Relaxed structures: Im-3m Li(110) on Cmce CoGe2(110)

12 cells of Li(110) on 3 of CoGe2(110), with [1-1-1] along [1-10]; the film is strained by +0.6% and −1.6% in the plane and +0.4% along its normal. The learned potential PET-MAD placed the film on the substrate, for up to three pairs of terminations. DFT then relaxed up to 6 Å on each side of the interface, with the rest of the substrate held and the rest of the film rigid, and the same atoms of each slab alone.

The interface (Co30Ge60Li60), relaxed in r2SCAN+rVV10:
150
Lattice="0 6.0557 0 -16.7524 0 0 0 0 35.84" pbc="T T F"
Ge -12.342 5.476 6.649
Ge -6.758 5.476 6.649
Ge -1.173 5.476 6.649
Co -13.96 0.987 7.092
Co -8.376 0.987 7.092
Co -2.791 0.987 7.092
Ge -15.43 2.795 7.45
Ge -12.494 2.8 7.365
Ge -9.846 2.795 7.45
Ge -6.91 2.8 7.365
Ge -4.262 2.795 7.45
Ge -1.325 2.8 7.365
Ge -15.877 0.015 8.002
Ge -10.293 0.015 8.002
Ge -4.709 0.015 8.002
Co -14.004 4.623 8.079
Co -8.42 4.623 8.079
Co -2.836 4.623 8.079
Ge -13.066 0.555 9.152
Ge -7.482 0.555 9.152
Ge -1.898 0.555 9.152
Co -11.177 2.017 9.383
Co -5.593 2.017 9.383
Co -0.009 2.017 9.383
Ge -15.372 3.929 9.905
Ge -12.584 3.928 9.879
Ge -9.788 3.929 9.905
Ge -7 3.928 9.879
Ge -4.204 3.929 9.905
Ge -1.415 3.928 9.879
Co -11.173 5.817 10.46
Co -5.589 5.817 10.46
Co -0.004 5.817 10.46
Ge -14.863 1.302 10.687
Ge -9.279 1.302 10.687
Ge -3.695 1.302 10.687
Ge -12.059 1.794 11.613
Ge -6.474 1.794 11.613
Ge -0.89 1.794 11.613
Co -13.96 3.315 11.79
Co -8.376 3.315 11.79
Co -2.792 3.315 11.79
Ge -15.356 5.22 12.363
Ge -12.564 5.229 12.379
Ge -9.772 5.22 12.363
Ge -6.98 5.229 12.379
Ge -4.188 5.22 12.363
Ge -1.396 5.229 12.379
Co -13.968 1.086 12.965
Co -8.383 1.084 12.965
Co -2.8 1.083 12.971
Ge -15.862 2.602 13.163
Ge -10.275 2.603 13.161
Ge -4.691 2.6 13.16
Ge -13.074 3.091 14.075
Ge -7.49 3.088 14.075
Ge -1.909 3.088 14.078
Co -11.161 4.607 14.318
Co -5.58 4.603 14.317
Co 0 4.602 14.321
Ge -15.34 0.429 14.829
Ge -12.556 0.448 14.836
Ge -9.75 0.433 14.836
Ge -6.972 0.444 14.84
Ge -4.168 0.422 14.843
Ge -1.398 0.436 14.851
Co -16.749 2.36 15.434
Co -11.152 2.37 15.432
Co -5.571 2.363 15.425
Ge -14.845 3.894 15.62
Ge -9.254 3.896 15.626
Ge -3.676 3.878 15.632
Ge -6.415 4.338 16.692
Ge -0.829 4.347 16.695
Ge -11.993 4.359 16.685
Co -13.907 5.824 16.741
Co -8.318 5.823 16.751
Co -2.756 5.797 16.78
Ge -15.376 1.643 17.211
Ge -9.79 1.645 17.23
Ge -4.218 1.63 17.231
Ge -12.542 1.619 17.259
Ge -6.964 1.628 17.262
Ge -1.377 1.58 17.283
Co -13.914 3.443 17.734
Co -2.731 3.407 17.748
Co -8.347 3.452 17.756
Ge -4.326 5.037 18.371
Ge -15.475 5.128 18.351
Ge -9.907 5.149 18.367
Li -12.343 5.57 18.905
Li -6.731 5.58 18.902
Li -1.136 5.533 18.961
Li -0.074 2.902 19.218
Li -14.162 1.283 19.34
Li -5.727 2.85 19.27
Li -11.271 2.925 19.25
Li -3.07 1.117 19.399
Li -8.567 1.348 19.409
Li -2.998 3.744 20.162
Li -14.172 3.932 20.157
Li -8.591 4.049 20.206
Li -10.437 5.83 21.201
Li -4.9 5.319 21.271
Li -15.829 0.022 21.387
Li -13.001 1.462 22.032
Li -1.583 2.046 22.012
Li -7.516 0.444 22.091
Li -4.427 1.954 22.15
Li -10.069 2.589 22.212
Li -7.011 3.382 22.213
Li -1.84 5.194 22.206
Li -15.757 3.136 22.274
Li -12.705 4.479 22.285
Li -11.497 0.341 24.517
Li -3.12 0.341 24.517
Li -8.705 1.35 24.517
Li -0.328 1.35 24.517
Li -14.289 2.359 24.517
Li -5.912 2.359 24.517
Li -11.497 3.368 24.517
Li -3.12 3.368 24.517
Li -8.705 4.378 24.517
Li -0.328 4.378 24.517
Li -14.289 5.387 24.517
Li -5.912 5.387 24.517
Li -15.692 0.334 26.94
Li -7.316 0.334 26.94
Li -12.9 1.344 26.94
Li -4.524 1.344 26.94
Li -10.108 2.353 26.94
Li -1.732 2.353 26.94
Li -15.692 3.362 26.94
Li -7.316 3.362 26.94
Li -12.9 4.372 26.94
Li -4.524 4.372 26.94
Li -10.108 5.381 26.94
Li -1.732 5.381 26.94
Li -11.498 0.34 29.309
Li -3.122 0.34 29.309
Li -8.706 1.349 29.309
Li -0.33 1.349 29.309
Li -14.29 2.358 29.309
Li -5.914 2.358 29.309
Li -11.498 3.368 29.309
Li -3.122 3.368 29.309
Li -8.706 4.377 29.309
Li -0.33 4.377 29.309
Li -14.29 5.386 29.309
Li -5.914 5.386 29.309

The strained slab of Im-3m Li(110) alone (Li60), relaxed in r2SCAN+rVV10:
60
Lattice="0 6.0557 0 -16.7524 0 0 0 0 23.04" pbc="T T F"
Li -11.476 0.321 6.731
Li -3.1 0.321 6.731
Li -8.684 1.33 6.731
Li -0.308 1.33 6.731
Li -14.268 2.339 6.731
Li -5.892 2.339 6.731
Li -11.476 3.349 6.731
Li -3.1 3.349 6.731
Li -8.684 4.358 6.731
Li -0.308 4.358 6.731
Li -14.268 5.367 6.731
Li -5.892 5.367 6.731
Li -15.661 0.315 9.099
Li -7.285 0.315 9.099
Li -12.869 1.324 9.099
Li -4.493 1.324 9.099
Li -10.077 2.333 9.099
Li -1.701 2.333 9.099
Li -15.661 3.342 9.099
Li -7.285 3.342 9.099
Li -12.869 4.352 9.099
Li -4.493 4.352 9.099
Li -10.077 5.361 9.099
Li -1.701 5.361 9.099
Li -11.473 0.312 11.518
Li -3.097 0.312 11.518
Li -8.681 1.322 11.518
Li -0.304 1.322 11.518
Li -14.265 2.331 11.518
Li -5.889 2.331 11.518
Li -11.473 3.34 11.518
Li -3.097 3.34 11.518
Li -8.681 4.35 11.518
Li -0.304 4.35 11.518
Li -14.265 5.359 11.518
Li -5.889 5.359 11.518
Li -15.668 0.306 13.94
Li -7.292 0.306 13.94
Li -12.876 1.315 13.94
Li -4.5 1.315 13.94
Li -10.084 2.325 13.94
Li -1.708 2.325 13.94
Li -15.668 3.334 13.94
Li -7.292 3.334 13.94
Li -12.876 4.343 13.94
Li -4.5 4.343 13.94
Li -10.084 5.353 13.94
Li -1.708 5.353 13.94
Li -11.474 0.311 16.309
Li -3.098 0.311 16.309
Li -8.682 1.321 16.309
Li -0.306 1.321 16.309
Li -14.266 2.33 16.309
Li -5.89 2.33 16.309
Li -11.474 3.339 16.309
Li -3.098 3.339 16.309
Li -8.682 4.349 16.309
Li -0.306 4.349 16.309
Li -14.266 5.358 16.309
Li -5.89 5.358 16.309

The interface (Co30Ge60Li60), relaxed in r2SCAN+rVV10:
150
Lattice="0 6.0557 0 -16.7524 0 0 0 0 35.84" pbc="T T F"
Co -14.021 1.006 6.699
Co -8.437 1.006 6.699
Co -2.853 1.006 6.699
Ge -15.482 2.824 7.044
Ge -9.898 2.824 7.044
Ge -4.313 2.824 7.044
Ge -12.584 2.848 7.055
Ge -7 2.848 7.055
Ge -1.416 2.848 7.055
Co -14.062 4.626 7.715
Co -8.478 4.626 7.715
Co -2.894 4.626 7.715
Ge -15.757 0.185 7.924
Ge -10.173 0.185 7.924
Ge -4.589 0.185 7.924
Ge -13.017 0.534 8.68
Ge -7.433 0.534 8.68
Ge -1.849 0.534 8.68
Co -11.19 2.037 9.034
Co -5.606 2.037 9.034
Co -0.022 2.037 9.034
Ge -12.601 3.961 9.51
Ge -7.017 3.961 9.51
Ge -1.433 3.961 9.51
Ge -15.376 3.914 9.551
Ge -9.792 3.914 9.551
Ge -4.207 3.914 9.551
Co -11.176 5.816 10.111
Co -5.592 5.816 10.111
Co -0.008 5.816 10.111
Ge -14.813 1.311 10.332
Ge -9.229 1.311 10.332
Ge -3.644 1.311 10.332
Ge -12.057 1.792 11.249
Ge -6.472 1.792 11.249
Ge -0.888 1.792 11.249
Co -13.958 3.334 11.432
Co -8.374 3.334 11.432
Co -2.79 3.334 11.432
Ge -15.356 5.22 12.005
Ge -12.564 5.229 12.021
Ge -9.772 5.22 12.005
Ge -6.98 5.229 12.021
Ge -4.188 5.22 12.005
Ge -1.396 5.229 12.021
Co -13.96 1.078 12.594
Co -8.376 1.078 12.594
Co -2.792 1.078 12.594
Ge -15.867 2.605 12.798
Ge -10.283 2.605 12.798
Ge -4.699 2.605 12.798
Ge -13.076 3.089 13.705
Ge -7.492 3.084 13.703
Ge -1.903 3.09 13.702
Co -5.574 4.593 13.945
Co -16.744 4.599 13.952
Co -11.158 4.596 13.95
Ge -15.331 0.444 14.496
Ge -9.748 0.444 14.496
Ge -4.165 0.442 14.505
Ge -12.558 0.456 14.476
Ge -6.973 0.452 14.48
Ge -1.394 0.454 14.481
Co -5.574 2.349 15.075
Co -16.734 2.355 15.068
Co -11.159 2.354 15.076
Ge -14.832 3.883 15.298
Ge -9.251 3.884 15.291
Ge -3.667 3.878 15.289
Ge -12.039 4.386 16.233
Ge -6.468 4.357 16.223
Ge -0.87 4.388 16.233
Co -13.906 5.867 16.43
Co -8.32 5.858 16.43
Co -2.752 5.862 16.454
Ge -12.603 1.692 16.908
Ge -7.008 1.685 16.928
Ge -1.407 1.677 16.897
Ge -15.456 1.701 16.994
Ge -9.872 1.691 16.988
Ge -4.306 1.695 17.012
Co -2.762 3.496 17.446
Co -13.941 3.526 17.479
Co -8.376 3.511 17.471
Ge -4.554 5.142 17.828
Ge -15.705 5.208 17.832
Ge -10.126 5.213 17.852
Li -11.582 3.229 18.796
Li -0.446 3.257 18.815
Ge -13.178 5.325 18.789
Ge -7.598 5.329 18.75
Ge -2.069 5.265 18.81
Li -6.137 3.221 18.911
Li -2.831 1.537 19.123
Li -14.059 1.622 19.204
Li -8.496 1.569 19.205
Li -0.01 0.669 19.595
Li -11.146 0.593 19.713
Li -5.512 0.573 19.661
Li -3.812 3.794 19.913
Li -9.35 3.986 20.009
Li -15.026 4.095 20.026
Li -2.125 6.018 21.494
Li -7.579 0.024 21.61
Li -13.273 0.375 21.704
Li -12.785 3.472 21.653
Li -1.676 3.025 21.779
Li -7.246 3.05 21.888
Li -4.529 1.707 22.086
Li -10.198 2.065 22.104
Li -15.753 2.273 22.059
Li -4.716 4.696 22.225
Li -16.081 5.412 22.207
Li -10.33 5.146 22.271
Li -11.671 0.043 24.451
Li -3.294 0.043 24.451
Li -8.878 1.052 24.451
Li -0.502 1.052 24.451
Li -14.462 2.062 24.451
Li -6.086 2.062 24.451
Li -11.671 3.071 24.451
Li -3.294 3.071 24.451
Li -8.878 4.08 24.451
Li -0.502 4.08 24.451
Li -14.462 5.09 24.451
Li -6.086 5.09 24.451
Li -15.866 0.037 26.874
Li -7.49 0.037 26.874
Li -13.074 1.046 26.874
Li -4.697 1.046 26.874
Li -10.282 2.056 26.874
Li -1.905 2.056 26.874
Li -15.866 3.065 26.874
Li -7.49 3.065 26.874
Li -13.074 4.074 26.874
Li -4.697 4.074 26.874
Li -10.282 5.083 26.874
Li -1.905 5.083 26.874
Li -11.672 0.042 29.243
Li -3.296 0.042 29.243
Li -8.88 1.052 29.243
Li -0.503 1.052 29.243
Li -14.464 2.061 29.243
Li -6.088 2.061 29.243
Li -11.672 3.07 29.243
Li -3.296 3.07 29.243
Li -8.88 4.08 29.243
Li -0.503 4.08 29.243
Li -14.464 5.089 29.243
Li -6.088 5.089 29.243

The interface (Co30Ge60Li60), relaxed in r2SCAN+rVV10:
150
Lattice="0 6.0557 0 -16.7524 0 0 0 0 35.84" pbc="T T F"
Ge -15.3 0.252 6.637
Ge -9.716 0.252 6.637
Ge -4.132 0.252 6.637
Ge -12.832 0.577 7.224
Ge -7.248 0.577 7.224
Ge -1.664 0.577 7.224
Co -16.706 2.073 7.628
Co -11.121 2.073 7.628
Co -5.537 2.073 7.628
Ge -12.557 3.941 8.044
Ge -6.973 3.941 8.044
Ge -1.389 3.941 8.044
Ge -15.331 3.969 7.957
Ge -9.746 3.969 7.957
Ge -4.162 3.969 7.957
Co -16.749 5.832 8.728
Co -11.165 5.832 8.728
Co -5.581 5.832 8.728
Ge -14.839 1.329 8.911
Ge -9.255 1.329 8.911
Ge -3.671 1.329 8.911
Ge -12.043 1.804 9.78
Ge -6.459 1.804 9.78
Ge -0.875 1.804 9.78
Co -13.954 3.313 9.991
Co -8.37 3.313 9.991
Co -2.786 3.313 9.991
Ge -15.357 5.179 10.54
Ge -9.773 5.179 10.54
Ge -4.189 5.179 10.54
Ge -12.565 5.201 10.556
Ge -6.981 5.201 10.556
Ge -1.397 5.201 10.556
Co -13.95 1.055 11.148
Co -8.366 1.055 11.148
Co -2.782 1.055 11.148
Ge -15.864 2.597 11.358
Ge -10.28 2.597 11.358
Ge -4.696 2.597 11.358
Ge -13.075 3.075 12.248
Ge -7.491 3.075 12.248
Ge -1.907 3.075 12.248
Co -11.168 4.601 12.452
Co -5.584 4.601 12.452
Co 0 4.601 12.452
Ge -15.356 0.451 13.025
Ge -12.564 0.459 13.041
Ge -9.772 0.451 13.025
Ge -6.98 0.459 13.041
Ge -4.188 0.451 13.025
Ge -1.396 0.459 13.041
Co -16.75 2.377 13.616
Co -11.162 2.372 13.62
Co -5.589 2.374 13.616
Ge -14.832 3.873 13.843
Ge -9.253 3.924 13.825
Ge -3.68 3.892 13.803
Ge -0.85 4.363 14.748
Ge -12.068 4.286 14.842
Ge -6.413 4.405 14.756
Co -13.978 5.828 14.981
Co -8.35 5.892 14.955
Co -2.775 5.856 14.959
Ge -1.458 1.738 15.431
Ge -9.717 1.796 15.441
Ge -15.415 1.673 15.469
Ge -12.587 1.673 15.464
Ge -6.998 1.748 15.469
Ge -4.221 1.688 15.465
Co -13.984 3.532 16.148
Co -2.854 3.604 16.052
Co -8.296 3.684 16.098
Ge -15.838 5.183 16.384
Ge -4.661 5.197 16.365
Ge -10.052 5.403 16.458
Ge -1.991 5.518 17.242
Co -5.702 1.041 17.291
Co -0.208 1.022 17.288
Co -11.145 1.253 17.297
Co -11.722 4.044 17.266
Ge -13.265 5.729 17.326
Ge -7.568 5.595 17.537
Ge -15.626 2.848 17.846
Ge -1.574 2.789 17.931
Ge -4.293 2.851 17.894
Ge -9.697 2.978 17.901
Ge -6.964 2.876 17.991
Ge -13.076 2.37 18.157
Co -0.177 4.697 18.389
Co -5.568 4.724 18.45
Li -15.126 0.636 19.048
Li -3.826 0.594 19.007
Li -10.193 5.363 19.016
Li -12.425 0.308 19.632
Li -1.222 0.511 19.603
Li -8.878 1.414 19.643
Li -14.254 4.165 19.596
Li -2.859 4.21 19.551
Li -6.494 0.654 19.656
Li -11.308 2.945 19.813
Li -7.945 4.22 19.904
Li -0.203 2.894 20.072
Li -5.231 2.999 20.387
Li -15.932 0.049 21.846
Li -4.78 5.567 21.766
Li -13.248 2.026 21.922
Li -2.466 1.749 22.045
Li -10.379 0.974 22.105
Li -10.171 4.069 22.142
Li -1.821 4.75 22.098
Li -13.03 5.029 22.22
Li -7.637 5.851 22.227
Li -7.395 2.683 22.266
Li -15.903 3.157 22.441
Li -11.764 0.135 24.585
Li -3.388 0.135 24.585
Li -14.556 1.144 24.585
Li -6.18 1.144 24.585
Li -8.972 2.154 24.585
Li -0.596 2.154 24.585
Li -11.764 3.163 24.585
Li -3.388 3.163 24.585
Li -14.556 4.172 24.585
Li -6.18 4.172 24.585
Li -8.972 5.181 24.585
Li -0.596 5.181 24.585
Li -15.945 0.129 27.007
Li -7.569 0.129 27.007
Li -10.361 1.138 27.007
Li -1.985 1.138 27.007
Li -13.153 2.147 27.007
Li -4.777 2.147 27.007
Li -15.945 3.157 27.007
Li -7.569 3.157 27.007
Li -10.361 4.166 27.007
Li -1.985 4.166 27.007
Li -13.153 5.175 27.007
Li -4.777 5.175 27.007
Li -11.763 0.134 29.376
Li -3.387 0.134 29.376
Li -14.555 1.143 29.376
Li -6.179 1.143 29.376
Li -8.971 2.153 29.376
Li -0.595 2.153 29.376
Li -11.763 3.162 29.376
Li -3.387 3.162 29.376
Li -14.555 4.171 29.376
Li -6.179 4.171 29.376
Li -8.971 5.18 29.376
Li -0.595 5.18 29.376
